Relaxed structures from a DFT study of a free-standing 0.71 nm thick (111) film of Al3Sc (Pm-3m); 3 atomic layers, with 3.5 F atoms/nm² adsorbed in an ordered layer on the top face

They can include metastable forms, forms that only their symmetry keeps from distorting, and reference structures, such as a clean host or a free molecule. Many lattices were held, and may come from another functional.

A film (9 Al, 1 F and 3 Sc atoms), relaxed in PBEsol:
13
Lattice="5.7793 0 0 2.8897 5.005 0 0 0 19.7" pbc="T T F"
Al 1.431 0.823 7.379
Al 4.363 0.825 7.379
Al 2.897 3.362 7.38
Sc 5.787 3.338 7.518
Al 5.784 1.646 9.827
Sc 2.895 1.67 9.847
Al 4.319 4.184 9.827
Al 7.248 4.182 9.831
Al 4.396 2.541 12.154
Al 7.16 2.534 12.15
Al 5.77 4.934 12.153
Sc 5.771 0 12.434
F 8.598 5.001 14.283

A film (9 Al, 1 F and 3 Sc atoms), relaxed in PBEsol:
13
Lattice="5.7793 0 0 2.8897 5.0051 0 0 0 19.7" pbc="T T F"
Al 4.454 0.875 7.342
Al 1.499 0.894 7.367
Al 2.95 3.424 7.379
Sc 5.858 3.394 7.545
Al 5.894 1.637 9.77
Sc 2.984 1.742 9.847
Al 7.359 4.251 9.806
Al 4.486 4.191 9.899
Al 7.141 2.509 12.121
Al 3.123 0.054 12.175
Sc 3.05 4.931 12.244
Al 4.492 2.413 12.316
F 3.736 3.474 13.61

A film (9 Al, 1 F and 3 Sc atoms), relaxed in PBEsol:
13
Lattice="5.7793 0 0 2.8897 5.005 0 0 0 19.7" pbc="T T F"
Al 1.393 0.725 7.406
Al 4.313 0.734 7.381
Al 2.852 3.303 7.36
Sc 5.749 3.259 7.57
Al 4.273 4.125 9.833
Al 7.268 4.167 9.787
Sc 2.85 1.592 9.863
Al 5.759 1.667 9.925
Al 5.893 4.801 12.141
Al 4.246 2.542 12.2
Sc 0.058 0.043 12.267
Al 1.516 2.552 12.333
F 0.984 1.36 13.628

A film (9 Al, 1 F and 3 Sc atoms), relaxed in r2SCAN:
13
Lattice="5.7793 0 0 2.8897 5.005 0 0 0 19.7" pbc="T T F"
Al 1.47 0.716 7.299
Al 4.441 0.733 7.318
Al 2.981 3.28 7.333
Sc 5.855 3.239 7.481
Al 5.827 1.471 9.719
Sc 2.956 1.58 9.794
Al 4.361 4.09 9.761
Al 7.226 4.027 9.861
Al 4.605 2.357 12.061
Al 5.707 4.9 12.121
Sc 2.892 4.774 12.21
Al 1.451 2.253 12.284
F 2.198 3.289 13.567

A film (9 Al, 1 F and 3 Sc atoms), relaxed in PBEsol:
13
Lattice="5.7793 0 0 2.8897 5.0051 0 0 0 19.7" pbc="T T F"
Al 4.341 0.79 7.336
Al 2.855 3.363 7.336
Al 1.376 0.793 7.386
Sc 5.753 3.321 7.571
Sc 2.876 1.66 9.804
Al 7.288 4.206 9.76
Al 5.767 1.671 9.881
Al 4.332 4.157 9.881
Al 4.302 2.482 12.203
Al 7.181 2.577 12.237
Al 5.823 4.929 12.237
Sc 8.662 5 12.203
F 1.547 0.892 13.405

A film (9 Al, 1 F and 3 Sc atoms), relaxed in r2SCAN:
13
Lattice="5.7793 0 0 2.8897 5.0051 0 0 0 19.7" pbc="T T F"
Al 4.349 0.781 7.334
Al 2.852 3.374 7.334
Al 1.368 0.788 7.386
Sc 5.751 3.319 7.558
Sc 2.879 1.661 9.795
Al 7.287 4.206 9.763
Al 5.769 1.673 9.889
Al 4.334 4.158 9.889
Al 4.311 2.488 12.205
Al 7.168 2.572 12.246
Al 5.812 4.92 12.246
Sc 8.65 4.993 12.213
F 1.574 0.907 13.38
